Relaxed point defects in AgInSi2As4 (I-4)

Each is one defect in a periodic cell, named by the atoms that it adds and removes. Nearby atoms may have rearranged, and its site needn't be the most stable one. Unless it was free, the lattice is the bulk crystal's, which may come from another functional.

One Ag vacancy (Ag7As32In8Si16), relaxed in r2SCAN+rVV10:
63
Lattice="-11.6506 0 0 0 -11.6506 0 5.8253 5.8253 10.9802" pbc="T T T"
Si -8.779 -8.779 0.024
Ag -5.825 -5.825 0
Ag 0 -5.825 0.003
Si -2.872 -2.872 0.024
As -10.102 -10.402 1.143
As -1.549 -1.249 1.143
As -4.174 -10.231 1.323
As -7.5 -7.25 1.314
As -1.652 -7.252 1.318
As -9.998 -4.399 1.318
As -4.151 -4.401 1.314
As -7.477 -1.419 1.323
In 0.041 -8.81 2.658
In -5.826 -8.73 2.748
Si -8.75 -5.829 2.746
Si -2.9 -5.822 2.746
In -5.825 -2.92 2.748
In -0.041 -2.841 2.658
Si -8.763 0.029 2.699
Si -2.887 -0.029 2.699
As 1.478 -7.114 4.146
As -1.478 -4.537 4.146
As 1.505 -1.262 4.15
As -1.505 1.262 4.15
As -4.321 -7.076 4.178
As -7.33 -4.575 4.178
As -4.313 -1.26 4.163
As -7.338 1.26 4.163
Ag 2.914 -8.729 5.492
Si -5.825 -5.825 5.513
Si 0 -5.825 5.49
Ag -2.914 -2.922 5.492
Ag 2.903 -2.912 5.488
Si -5.825 0 5.49
Si 0 0 5.467
Ag -2.903 2.912 5.488
As -7.087 -7.33 6.831
As -1.289 -7.303 6.834
As -4.563 -4.32 6.831
As 1.289 -4.348 6.834
As -7.085 -1.512 6.818
As -1.25 -1.504 6.802
As -4.565 1.512 6.818
As 1.25 1.504 6.802
Si 0.004 -2.925 8.234
In -2.905 0.001 8.232
In 2.905 -0.001 8.232
Si -0.004 2.925 8.234
In -2.985 -5.866 8.322
In 2.985 -5.785 8.322
Si -5.855 -2.938 8.281
Si -5.796 2.938 8.281
As -1.427 -4.173 9.662
As -4.406 -1.652 9.657
As 1.425 -1.674 9.667
As -1.425 1.674 9.667
As 4.406 1.652 9.657
As 1.427 4.173 9.662
As 4.576 -4.277 9.837
As -4.576 4.277 9.837
Ag 0 -5.825 10.977
Si 2.954 -2.953 10.957
Si -2.954 2.953 10.957
